Relaxed structures: OsTi on amorphous ZrO2

The learned potential PET-MAD made the oxide and the electrode by melting and quenching. DFT then relaxed the atoms toward forces of 0.1 eV/Å.

A periodic stack of oxide and electrode (O84Os38Ti38Zr42), relaxed in r2SCAN:
202
Lattice="10.5 0 0 0 10.5 0 0 0 25.6063" pbc="T T T"
Zr 1.964 2.497 0.046
Zr 2.199 7.9 0.315
Zr 9.838 0.034 0.536
O 3.246 4.092 0.555
Zr 9.765 5.434 0.58
Zr 7.29 2.626 0.687
O 3.253 1.26 1.119
O 0.735 3.859 1.149
O 0.935 6.47 1.113
O 0.977 9.363 1.066
O 6.263 6.698 1.204
O 3.641 9.222 1.178
O 6.245 9.318 1.176
O 3.506 6.597 1.361
O 0.713 1.371 1.497
O 8.658 1.345 1.65
O 5.84 4.036 1.73
O 8.662 4.02 1.702
O 6.12 1.442 1.973
O 8.863 9.364 2.006
O 8.964 6.554 2.105
Zr 2.221 5.035 2.23
Zr 4.903 7.96 2.248
Zr 2.3 0.085 2.476
Zr 7.232 5.519 2.725
Zr 10.172 2.62 2.832
Zr 7.209 10.417 2.792
Zr 5.364 2.733 3.362
O 3.445 3.8 3.38
Zr 9.361 8.023 3.501
O 5.364 6.378 3.65
O 0.554 4.228 3.675
O 3.135 9.054 3.662
O 5.727 9.124 3.73
O 3.899 1.091 3.766
O 1.431 1.504 3.825
O 7.096 3.871 3.946
O 2.447 6.285 4
O 0.525 9.317 3.98
O 7.857 6.785 4.247
O 9.32 1.459 4.353
O 6.526 1.134 4.471
O 8.147 9.362 4.538
O 10.434 7.036 5.017
Zr 1.868 7.969 5.106
Zr 2.827 2.489 5.162
Zr 4.11 5.478 5.155
Zr 4.282 10.079 5.208
Zr 0.28 0.447 5.312
O 4.955 3.532 5.296
Zr 6.447 7.754 5.345
Zr 0.47 5.132 5.696
O 4.226 7.749 5.718
O 2.427 4.373 5.793
Zr 7.68 0.349 6.05
Zr 7.065 3.82 6.048
O 9.101 4.363 5.956
O 2.184 9.929 5.991
O 6.111 5.786 6.14
O 4.052 1.301 6.29
O 1.056 2.08 6.274
O 6.039 9.66 6.255
O 9.605 10.312 6.851
O 7.647 2.148 7.018
Ti 9.741 7.499 7.277
Ti 4.083 7.492 7.724
Os 9.091 5.252 7.826
Os 1.631 7.038 7.797
Os 2.745 4.501 7.872
Ti 6.755 6.05 7.991
Os 6.717 8.661 8.012
Ti 2.043 9.516 7.97
Ti 4.101 1.97 8.063
Ti 1.262 2.462 8.178
Ti 8.894 9.899 8.727
Os 5.184 4.038 8.807
Ti 7.92 2.96 8.89
Os 4.385 9.795 8.969
Ti 0.678 5.131 9.427
Os 2.562 0.967 9.743
Os 3.36 5.894 9.848
Ti 8.34 7.383 9.889
Os 0.346 7.96 10.045
Os 10.273 2.706 10.121
Os 5.509 7.311 10.095
Ti 5.679 2.026 10.382
Ti 0.433 10.352 10.369
Os 8.779 5.03 10.514
Ti 3.088 8.478 10.537
Os 8.391 0.973 10.572
Ti 6.351 9.66 10.586
Ti 2.872 3.381 10.696
Ti 6.364 4.883 10.786
Os 1.786 6.232 11.838
Ti 8.86 9.256 11.938
Ti 3.659 0.579 12.207
Os 0.303 4.261 12.229
Os 6.981 7.299 12.249
Ti 0.694 1.626 12.299
Ti 8.345 3.162 12.258
Ti 4.287 5.708 12.369
Ti 9.733 6.643 12.438
Os 6.475 0.817 12.549
Os 5.36 3.141 12.637
Os 4.821 8.705 12.598
Ti 1.517 8.787 12.774
Os 2.795 2.807 13.215
Os 8.905 0.961 13.421
Os 6.979 5.081 13.489
Os 3.067 7.178 14.004
Ti 1.855 4.827 14.212
Os 10.067 9.277 14.183
Ti 6.915 9.47 14.232
Os 0.196 2.833 14.632
Ti 4.643 1.476 14.653
Os 8.317 7.261 14.708
Ti 1.745 0.764 14.78
Ti 7.405 2.557 14.845
Ti 9.294 4.898 14.762
Ti 5.548 6.974 14.801
Os 3.673 9.571 14.774
Os 4.75 4.476 14.892
Ti 0.798 7.313 15.437
Os 9.511 0.745 15.916
Os 2.758 2.855 16.17
Os 2.89 5.768 16.197
Os 6.978 5.217 16.288
Os 5.629 9.926 16.309
Os 1.277 9.513 16.46
Os 0.62 4.846 16.64
Os 9.136 8.881 16.558
Os 5.713 2.393 16.677
Os 8.604 3.304 16.812
Ti 3.325 8.031 16.992
Ti 3.416 0.653 17.154
Ti 6.862 7.83 17.188
Ti 0.404 2.235 17.321
Ti 9.393 6.495 17.352
Ti 7.518 0.778 17.503
Ti 4.657 4.452 17.528
O 3.45 7.512 18.93
O 3.49 0.636 19.134
O 6.823 7.499 19.094
Zr 7.172 5.453 19.324
O 9.73 6.58 19.282
O 7.486 0.868 19.396
O 0.354 2.477 19.351
O 5.178 5.034 19.36
O 2.401 4.338 19.471
Zr 0.329 4.8 19.507
Zr 2.434 2.309 19.669
O 8.762 4.172 19.708
Zr 3.263 9.253 19.909
O 1.26 9.322 19.959
Zr 8.784 2.218 20.145
Zr 3.564 5.875 20.305
O 5.301 9.624 20.266
Zr 5.702 1.132 20.649
O 4.186 2.719 20.622
Zr 0.019 8.014 20.663
O 1.514 6.427 20.768
O 8.708 8.862 20.892
Zr 6.704 8.3 21
O 7.016 2.611 21.199
O 7.321 6.218 21.274
O 4.667 7.285 21.49
O 0.275 4.064 21.636
O 2.038 1.575 21.67
O 9.448 1.395 21.964
O 3.105 9.365 21.979
O 6.974 10.41 21.957
O 3.137 4.919 22.083
O 10.129 6.778 22.383
O 0.215 9.387 22.545
O 5.125 1.569 22.578
Zr 3.518 2.893 22.607
Zr 8.705 9.959 22.727
O 8.304 4.012 22.771
Zr 1.27 5.464 22.785
Zr 1.76 0.047 23.001
Zr 8.437 6.026 23.044
O 7.478 8.025 23.076
Zr 6.659 2.816 23.34
Zr 10.027 2.895 23.292
Zr 4.017 7.97 23.292
O 1.659 3.489 23.792
O 4.896 3.908 23.76
O 2.383 6.871 24.073
O 3.157 1.431 24.196
O 10.177 4.944 24.222
O 5.346 9.266 24.207
O 0.454 1.144 24.471
O 8.44 2.174 24.544
O 5.303 6.75 24.452
O 2.752 9.382 24.469
O 8.547 9.667 24.811
O 5.958 1.619 25.045
O 6.919 4.254 25.049
O 8.418 6.652 25.06
Zr 6.94 8.106 25.142
Zr 4.485 0.247 25.308
Zr 5.069 5.025 25.543

A periodic stack of oxide and electrode (O84Os38Ti38Zr42), relaxed in r2SCAN:
202
Lattice="10.5 0 0 0 10.5 0 0 0 25.5391" pbc="T T T"
O 10.197 8.482 0
Zr 0.391 10.435 0.023
Zr 3.716 0.028 0.083
Zr 7.782 1.816 0.308
Zr 6.502 8.468 0.34
Zr 3.42 3.487 0.386
O 7.272 3.792 0.843
O 4.586 8.91 0.996
O 9.633 2.461 1.058
O 10.083 4.987 1.084
O 6.79 0.094 1.208
O 5.788 6.707 1.233
O 4.471 1.69 1.282
O 1.742 2.82 1.292
Zr 9.565 6.949 1.292
O 2.128 10.318 1.276
O 1.935 7.411 1.525
O 4.062 4.807 1.833
O 7.974 8.424 1.77
Zr 3.809 7.077 2.013
O 10.298 10.34 2.064
Zr 8.756 3.862 2.438
O 7.876 1.79 2.578
O 8.269 5.889 2.576
Zr 1.361 8.937 2.795
Zr 8.366 10.161 2.76
Zr 5.707 1.284 2.911
Zr 1.405 2.115 3.16
O 10.076 7.726 3.189
O 3.482 8.575 3.306
O 10.447 3.482 3.584
O 5.947 3.149 3.746
O 1.694 0.204 3.884
Zr 4.308 4.482 3.949
O 2.969 6.039 3.899
O 6.789 10.306 3.98
O 2.886 3.004 4.052
O 4.358 0.675 4.179
Zr 8.724 6.595 4.426
O 8.361 4.452 4.627
O 5.617 5.833 4.754
O 1.475 8.54 4.916
O 9.18 10.248 4.854
Zr 3.706 9.554 5.051
O 0.789 1.992 5.383
O 10.304 6.008 5.494
Zr 1.861 6.559 5.515
O 7.683 7.81 5.63
Zr 6.79 3.442 5.693
Zr 10.213 3.773 5.715
Zr 0.554 10.372 5.651
O 5.514 9.139 5.937
O 4.553 3.682 6.026
Zr 7.356 10.071 6.024
O 1.746 4.47 6.173
O 6.397 1.451 6.292
O 3.576 7.508 6.289
O 2.673 0.238 6.407
Zr 2.736 2.508 6.382
Zr 5.777 7.096 6.378
O 8.621 2.834 6.555
O 6.786 5.038 6.977
O 0.158 8.974 7.143
Ti 4.902 4.429 7.878
Ti 5.892 1.479 8.195
Ti 1.656 4.789 8.181
Ti 3.055 7.434 8.29
Ti 10.099 7.421 8.325
Ti 3.193 10.478 8.303
Ti 8.867 2.421 8.437
Ti 0.023 10.347 8.523
Os 0.886 2.308 8.765
Ti 7.528 5.156 8.832
Os 5.464 9.617 8.925
Os 5.513 6.825 9.128
Os 8.099 10.472 9.076
Ti 3.278 2.613 9.403
Os 7.696 7.974 9.413
Os 9.866 4.64 9.615
Os 3.55 5.35 9.824
Os 5.9 3.49 10.001
Os 1.178 6.577 10.174
Os 10.175 8.849 10.351
Os 1.906 10.267 10.393
Ti 4.407 0.434 10.818
Os 3.572 8.029 10.771
Ti 7.013 1.257 10.878
Ti 9.992 1.327 10.855
Ti 1.373 4.02 11.038
Ti 5.986 8.643 11.229
Ti 8.891 6.809 11.386
Ti 8.54 3.787 11.558
Ti 5.801 5.835 11.733
Os 3.994 3.657 11.802
Os 8.278 9.549 11.835
Os 2.221 1.791 11.902
Ti 1.397 8.045 12.224
Os 2.95 5.922 12.357
Os 0.006 5.383 12.728
Os 3.073 9.976 12.849
Os 0.194 10.311 12.853
Os 8.344 1.44 13.047
Os 0.085 2.654 13.039
Os 6.436 3.467 12.953
Os 5.968 10.413 13.16
Os 6.947 7.694 13.393
Ti 4.291 1.952 13.621
Ti 4.179 7.813 13.612
Ti 7.789 5.539 13.977
Os 9.975 7.625 14.031
Ti 1.966 4.02 14.181
Ti 1.716 1.297 14.436
Ti 4.695 4.84 14.357
Ti 8.553 9.708 14.401
Os 1.871 6.561 14.584
Ti 8.874 3.464 14.817
Ti 1.534 9.115 14.936
Ti 6.696 1.425 15.087
Os 3.917 0.012 15.229
Ti 5.871 9.127 15.424
Os 9.764 1.213 15.453
Os 10.216 5.457 15.641
Os 5.964 6.559 15.849
Os 3.501 2.779 15.96
Os 6.551 3.684 16.072
Os 8.435 7.819 16.053
Os 3.613 7.127 16.36
Ti 0.695 3.017 16.702
Os 1.871 0.66 16.756
Os 2.212 5.128 16.87
Os 7.637 10.208 16.916
Ti 8.069 5.486 17.024
Ti 0.514 7.406 16.974
Ti 10.124 10.135 17.376
Ti 8.25 2.208 17.454
Ti 4.617 4.559 17.489
Ti 5.203 0.775 17.61
Os 3.523 9.322 17.601
Ti 5.796 8.209 17.911
O 10.143 3.129 18.297
O 8.662 5.776 18.823
Zr 0.131 5.117 18.984
O 0.567 7.282 18.956
O 4.694 3.496 19.109
O 10.104 0.074 19.334
O 2.317 9.168 19.336
Zr 2.723 7.008 19.432
O 8.126 1.877 19.478
O 6.564 8.323 19.543
Zr 7.697 10.173 19.545
O 5.556 0.902 19.561
Zr 10.376 2.047 20.075
Zr 6.463 3.001 20.112
O 1.941 2.021 20.224
O 8.944 8.521 20.179
Zr 3.652 10.472 20.275
Zr 3.132 3.819 20.403
Zr 7.824 6.816 20.367
O 1.597 5.207 20.471
O 4.055 5.851 20.508
Zr 0.38 8.96 20.567
O 9.83 3.913 20.74
O 7.159 4.797 20.731
O 1.692 7.581 21.304
O 4.202 8.925 21.446
O 4.926 3.723 21.669
O 6.294 7.18 21.711
O 1.867 10.183 21.686
O 7.143 10.249 21.715
O 3.999 1.284 21.958
O 10.141 1.475 22.004
O 7.251 2.425 21.983
O 8.954 6.479 22.062
O 2.307 3.511 22.354
Zr 8.588 4.186 22.421
Zr 5.186 5.707 22.403
O 9.832 9.353 22.526
Zr 5.973 8.889 22.721
Zr 1.973 1.504 22.761
Zr 1.588 5.48 22.875
Zr 2.648 8.525 22.928
Zr 8.456 0.764 22.983
O 3.394 6.5 23.082
Zr 5.208 2.393 23.226
O 6.943 4.909 23.36
O 10.275 4.799 23.539
O 0.959 7.3 23.637
Zr 9.409 7.763 23.652
O 7.552 8.965 24.047
O 4.515 9.488 23.978
O 8.792 2.821 24.081
O 6.559 1.293 24.219
O 5.715 7.08 24.216
O 2.044 9.973 24.299
O 3.529 1.838 24.404
O 0.854 1.723 24.46
O 4.911 4.108 24.527
O 2.034 4.511 24.789
O 9.014 0.407 24.941
Zr 0.161 3.554 25.197
Zr 6.493 5.403 25.324
O 8.219 6.658 25.258

A periodic stack of oxide and electrode (O84Os38Ti38Zr42), relaxed in r2SCAN:
202
Lattice="10.5 0 0 0 10.5 0 0 0 25.8396" pbc="T T T"
O 4.187 3.048 0.048
Zr 8.463 9.095 0.031
Zr 6.699 5.946 0.171
Zr 8.078 2.191 0.273
O 4.674 6.281 0.518
O 0.783 0.721 0.55
O 6.188 1.451 0.94
Zr 2.329 2.041 0.857
O 8.699 0.401 1.034
O 6.713 4.061 1.097
O 2.387 6.835 1.146
O 8.465 6.44 1.256
O 6.957 8.817 1.341
O 9.709 8.723 1.796
O 3.849 1.102 1.941
O 2.848 3.88 1.918
Zr 5.102 3.119 2.004
Zr 9.192 4.706 2.018
O 9.015 2.622 2.136
O 4.247 8.613 2.081
Zr 5.605 10.206 2.101
Zr 10.305 0.265 2.314
O 0.545 5.193 2.45
Zr 0.81 7.426 2.625
Zr 4.147 6.64 2.654
O 6.327 6.62 2.671
O 1.384 1.686 2.803
O 1.411 9.462 2.899
Zr 7.926 7.863 2.987
O 4.869 4.724 3.251
O 6.368 2.271 3.624
O 6.805 9.413 3.701
Zr 2.748 0.297 3.813
Zr 1.691 3.678 3.822
O 8.036 4.593 3.769
O 2.375 6.935 3.781
O 9.769 7.185 3.913
O 4.747 0.116 4.069
O 9.423 0.669 4.068
Zr 8.46 2.498 4.16
O 3.34 2.358 4.363
O 10.383 3.255 4.451
Zr 6.353 5.503 4.575
O 4.753 6.922 4.726
O 7.402 7.3 4.988
Zr 5.094 1.992 5.344
O 2.105 4.83 5.433
Zr 5.646 8.955 5.386
O 1.578 0.311 5.495
O 3.513 9.013 5.47
O 5.66 3.973 5.78
Zr 2.884 6.778 5.819
O 6.256 0.325 6.074
Zr 9.272 7.172 6.145
O 9.481 9.217 6.062
Zr 10.194 0.632 6.205
O 8.506 1.959 6.186
O 0.793 6.822 6.457
O 9.365 4.967 6.715
O 3.866 1.188 6.833
Ti 0.9 4.82 7.113
Zr 2.681 10.03 7.121
O 2.667 7.918 7.546
Ti 9.079 3.211 7.566
Ti 5.564 4.622 7.64
Ti 7.128 0.774 7.703
Os 7.836 5.615 8.045
Os 9.592 9.316 8.118
Os 6.114 7.419 8.242
Ti 4.066 2.086 8.521
Ti 0.945 7.638 8.512
Os 0.773 2.672 8.585
Os 3.127 4.471 8.623
Ti 3.728 6.868 8.846
Os 7.076 3.066 8.984
Os 7.37 9.276 9.182
Ti 0.926 0.029 9.344
Ti 4.676 9.465 9.493
Os 0.799 5.497 9.736
Ti 8.84 1.123 9.895
Ti 9.002 6.916 9.928
Os 5.885 1.014 10.05
Os 3.174 0.847 10.512
Ti 9.611 3.837 10.504
Ti 4.929 4.195 10.494
Os 7.15 5.268 10.541
Os 2.575 8.462 10.582
Ti 2.211 3.309 10.726
Os 9.738 9.21 10.902
Ti 5.402 7.259 10.988
Os 0.441 1.639 11.353
Os 3.021 5.671 11.39
Os 7.253 2.825 11.609
Ti 7.15 9.817 11.669
Ti 0.656 6.943 11.932
Ti 5.106 1.937 12.297
Ti 1.381 9.807 12.371
Os 8.363 7.22 12.55
Ti 4.345 9.88 12.481
Ti 9.029 1.55 12.892
Os 8.651 4.727 12.885
Ti 5.964 5.296 12.937
Os 2.661 1.757 12.999
Ti 0.63 3.828 13.121
Os 3.435 7.616 13.128
Os 6.049 7.851 13.261
Os 9.621 9.423 13.508
Ti 3.59 4.043 13.59
Os 6.57 0.253 13.928
Os 1.862 5.767 14.203
Os 0.548 1.121 14.322
Ti 6.97 2.897 14.319
Os 2.605 9.959 14.529
Ti 10.237 7.068 14.68
Ti 4.23 1.461 14.946
Ti 7.868 8.697 15.023
Os 4.691 6.242 15.058
Os 9.572 3.369 15.152
Ti 7.836 5.508 15.181
Ti 4.977 9.047 15.247
Os 8.67 0.84 15.54
Os 1.94 3.157 15.512
Ti 2.482 7.69 15.66
Os 0.268 9.411 15.916
Os 5.492 3.915 16.093
Os 6.285 1.237 16.48
Os 0.407 5.269 16.515
Os 2.007 0.715 16.703
Ti 3.02 4.918 16.768
Os 8.61 7.207 16.812
Ti 7.733 3.27 17.04
Ti 6.001 6.534 17.166
Os 4.248 10.343 17.19
Ti 0.393 2.36 17.354
Os 6.476 9.016 17.36
Ti 8.887 9.839 17.492
Ti 0.52 7.425 17.67
Ti 3.978 2.381 17.82
O 3.145 4.172 18.606
Zr 6.628 0.959 19.025
O 7.622 3.07 19.043
O 5.631 6.19 19.048
O 8.53 0.145 19.237
Zr 1.34 4.906 19.412
O 1.351 7.058 19.374
O 0.351 2.793 19.484
O 5.022 2.294 19.588
Zr 5.807 4.288 19.591
Zr 5.928 8.196 19.819
O 0.623 9.884 19.988
O 8.079 7.913 20.237
O 9.917 5.055 20.457
O 5.751 10.172 20.45
Zr 8.96 3.191 20.634
O 3.96 7.759 20.595
Zr 2.014 8.465 20.741
Zr 9.245 9.544 20.79
Zr 1.209 1.164 20.875
O 2.874 2.306 21.048
O 7.372 4.776 21.002
O 2.971 10.322 20.964
O 2.394 5.23 21.179
Zr 4.542 1.038 21.425
O 9.55 1.302 21.366
Zr 8.729 6.353 21.406
O 6.895 2.045 21.557
O 4.903 4.711 21.568
O 10.301 7.899 21.674
O 6.185 7.421 21.976
Zr 4.189 6.624 22.315
O 7.968 9.768 22.316
Zr 2.86 3.78 22.447
O 2.265 7.56 22.538
O 0.92 0.083 22.583
O 0.954 3.213 22.71
O 8.661 3.458 22.736
Zr 6.41 3.8 22.811
O 4.579 2.576 23.036
Zr 8.191 1.205 23.071
O 5.157 0.069 23.152
O 9.542 5.964 23.228
Zr 6.342 8.878 23.469
Zr 0.55 7.41 23.643
O 3.427 5.208 23.883
O 4.596 7.811 23.985
Zr 10.23 4.045 24.133
O 6.507 5.17 24.198
O 6.833 2.349 24.335
Zr 1.102 0.024 24.521
O 9.543 1.747 24.525
O 10.054 8.944 24.544
O 7.428 10.385 24.64
O 0.964 5.804 24.802
O 7.301 7.694 24.828
O 2.857 1.028 24.863
Zr 4.978 1.311 24.88
O 2.029 8.739 24.916
O 1.408 3.454 25.481
O 9.068 4.075 25.817
Zr 2.652 5.035 25.788
Zr 3.75 8.263 25.791
O 4.881 9.906 25.783

A periodic stack of oxide and electrode (O84Os38Ti38Zr42), relaxed in r2SCAN:
202
Lattice="10.5 0 0 0 10.5 0 0 0 25.7424" pbc="T T T"
Zr 7.491 5.955 0.118
O 2.696 10.423 0.098
O 1.415 2.385 0.417
Zr 10.011 3.522 0.382
Zr 4.144 6.944 0.399
O 8.333 2.283 0.595
Zr 9.12 8.873 0.694
Zr 6.338 2.418 0.801
O 4.934 8.891 0.776
O 2.206 7.79 0.922
O 1.007 4.769 1.124
O 3.599 3.635 1.379
O 5.669 5.89 1.423
O 7.473 7.769 1.429
O 0.304 10.259 1.389
O 10.066 7.497 1.747
O 8.548 5.086 1.835
O 5.388 0.832 1.895
Zr 2.264 9.532 1.972
O 8.178 10.064 2.163
Zr 1.255 6.34 2.281
Zr 2.006 2.915 2.404
Zr 6.169 9.399 2.415
O 10.251 2.757 2.502
O 6.459 3.489 2.509
O 3.431 6.36 2.467
O 2.496 0.999 2.818
Zr 4.758 4.673 2.756
Zr 9.668 0.809 2.929
Zr 8.405 7.007 3.178
O 4.04 9.289 3.24
O 1.607 8.302 3.539
Zr 8.321 3.835 3.552
O 1.793 4.455 3.651
O 6.471 7.962 3.832
O 8.199 1.79 3.91
O 4.037 2.944 3.919
O 10.374 6.13 3.881
Zr 4.202 0.857 4.119
O 7.676 5.607 4.35
Zr 3.756 7.399 4.39
O 0.177 0.439 4.511
O 6.147 10.485 4.453
O 4.703 5.535 4.582
O 8.984 8.311 4.606
Zr 0.376 7.776 5.147
O 6.889 3.515 5.31
O 2.203 6.618 5.319
O 9.459 3.992 5.382
O 2.936 0.273 5.532
Zr 0.967 4.663 5.471
Zr 7.121 1.502 5.649
Zr 6.927 8.757 5.794
O 5.054 1.773 5.948
Zr 4.744 3.885 5.894
O 4.75 8.232 5.941
Zr 1.162 0.676 6.269
O 8.234 10.347 6.255
O 2.827 4.154 6.49
Zr 7.919 5.069 6.485
O 0.832 2.735 6.574
O 0.039 6.18 6.592
O 0.642 9.155 6.584
O 7.744 7.156 6.79
O 5.889 5.135 7.016
Ti 4.057 8.75 7.672
Ti 4.905 1.213 7.837
Ti 9.861 2.85 8.026
Ti 8.418 0.22 8.162
Ti 2.405 3.222 8.153
Ti 0.727 5.971 8.418
Ti 0.338 8.935 8.438
Os 6.069 9.599 8.626
Os 7.103 2.284 8.714
Ti 7.684 7.465 8.704
Ti 5.895 4.863 8.896
Os 0.55 0.837 9.065
Os 3.033 0.402 9.213
Os 8.464 4.74 9.389
Os 2.396 7.675 9.379
Os 3.053 5.061 9.719
Os 5.052 7.054 9.73
Os 0.41 4.096 9.995
Os 9.956 6.993 10.226
Ti 4.565 2.716 10.262
Os 9.089 9.682 10.444
Ti 6.566 0.602 10.563
Ti 9.521 1.763 10.809
Ti 4.181 9.043 10.771
Ti 1.959 2.152 11.033
Ti 1.283 9.637 11.004
Ti 7.143 3.475 11.184
Ti 7.325 6.202 11.247
Os 6.946 8.579 11.157
Os 4.914 5.025 11.548
Ti 1.641 6.673 11.565
Os 3.807 0.735 11.896
Os 2.46 4.423 12.131
Ti 9.545 4.911 12.28
Os 5.015 7.288 12.606
Ti 9.738 7.955 12.671
Os 6.196 1.657 12.798
Os 0.069 0.202 12.917
Os 2.541 8.671 13.007
Ti 8.082 10.471 12.974
Os 8.711 2.526 13.081
Ti 5.35 9.785 13.233
Os 0.768 2.955 13.279
Ti 4.231 3.057 13.293
Os 7.338 7.899 13.692
Ti 6.724 4.828 13.82
Ti 2.333 0.748 13.876
Os 0.744 5.781 13.917
Ti 3.739 5.758 14.115
Ti 0.85 9.008 14.96
Os 4.523 1.286 15.141
Ti 7.328 2.114 15.098
Os 9.461 4.034 15.108
Ti 8.872 6.486 15.132
Ti 10.323 1.345 15.194
Os 8.907 9.587 15.166
Ti 2.112 3.641 15.336
Ti 3.977 8.47 15.309
Os 5.075 3.989 15.582
Os 6.069 6.707 15.643
Os 6.31 9.561 15.594
Os 1.975 6.752 15.795
Os 2.289 0.394 16.446
Ti 4.077 5.873 17.015
Ti 7.423 4.479 17.126
Ti 0.299 5.267 17.108
Os 9.879 7.672 17.054
Os 9.212 2.579 17.24
Os 7.97 0.416 17.258
Os 6.12 2.197 17.294
Os 2.201 8.626 17.334
Os 3.687 2.345 17.441
Os 1.15 2.614 17.413
Ti 7.307 7.846 17.522
Ti 10.391 10.162 17.533
Ti 4.868 10.279 17.505
O 5.301 9.111 18.901
O 3.939 5.968 18.985
O 7.636 4.628 19.135
O 0.656 5.324 19.133
O 1.764 7.912 19.223
Zr 2.582 4.395 19.312
O 8.144 10.224 19.274
O 0.455 10.285 19.282
O 7.111 7.395 19.497
Zr 2.208 0.891 19.568
Zr 10.375 7.337 19.615
Zr 9.541 3.971 19.698
Zr 3.687 7.968 19.75
Zr 6.582 2.359 19.959
O 8.572 2.256 20.394
O 2.95 2.634 20.431
Zr 6.681 9.343 20.479
Zr 9.607 0.437 20.67
O 3.043 9.929 20.681
O 6.023 0.691 20.809
Zr 7.084 5.808 20.786
O 9.175 5.862 20.776
O 9.796 8.786 21.039
O 6.026 3.994 21.05
O 0.875 1.325 21.214
O 2.331 4.889 21.29
O 5.024 8.368 21.327
O 10.414 3.735 21.628
O 2.641 7.453 21.623
Zr 1.793 2.974 22.132
O 7.435 8.247 22.27
O 8.704 0.128 22.48
O 5.137 6.016 22.469
Zr 2.878 9.171 22.585
O 7.668 5.276 22.756
Zr 9.802 5.165 22.951
Zr 3.032 5.832 22.962
O 0.073 6.934 22.963
Zr 9.488 8.635 23.105
O 7.074 2.42 23.152
O 3.883 3.764 23.155
Zr 5.963 4.04 23.222
Zr 5.673 7.879 23.228
O 1.093 9.636 23.384
O 4.715 9.824 23.534
O 2.25 1.731 23.742
O 1.395 4.414 23.736
O 3.556 7.666 23.979
Zr 8.248 1.237 24.152
O 10.062 2.169 24.434
O 8.624 7.655 24.832
O 9.564 10.073 24.812
Zr 0.972 0.615 24.9
O 9.184 4.904 24.935
O 5.957 6.922 24.93
Zr 2.979 3.402 25.064
O 3.447 5.388 25.079
O 4.655 2.143 25.243
O 6.757 0.473 25.331
O 6.478 4.178 25.271
Zr 4.704 0.103 25.358
